Relaxed structures from a DFT study of these cases:
- solid Mn(CO)4(NO); molecular crystal, 2 formula units per primitive cell
- gaseous Mn(CO)4(NO); 2 formula units per primitive cell

They can include metastable forms, forms that only their symmetry keeps from distorting, and reference structures, such as a clean host or a free molecule. Many lattices were held, and may come from another functional.

The crystal (Mn(CO)4(NO)), relaxed in rev-vdW-DF2 with the lattice free:
{"group": "C2/c", "cell": {"a": 11.59, "b": 6.579, "c": 9.398, "beta": 107.15}, "sites": [["C", "8f", 0.0807, 0.2727, 0.4122], ["C", "8f", 0.1347, 0.1553, 0.1852], ["Mn", "4e", 0, 0.1226, 0.25], ["N", "4e", 0, 0.1337, 0.75], ["O", "4e", 0, 0.3123, 0.75], ["O", "8f", 0.1328, 0.3637, 0.5175], ["O", "8f", 0.2185, 0.1801, 0.1443]]}

A free molecule (4 C, 1 Mn, 1 N and 5 O atoms), relaxed in rev-vdW-DF2:
11
pbc="F F F"
O 0.979 2.656 -0.696
O -1.689 1.31 2.08
O 1.083 -1.682 2.12
O 2.12 -1.106 -1.783
O -2.312 -1.092 -1.597
C 0.573 1.601 -0.437
C -1.103 0.777 1.238
C 0.636 -1.03 1.271
C 1.243 -0.711 -1.141
N -1.41 -0.666 -0.974
Mn -0.119 -0.056 -0.082
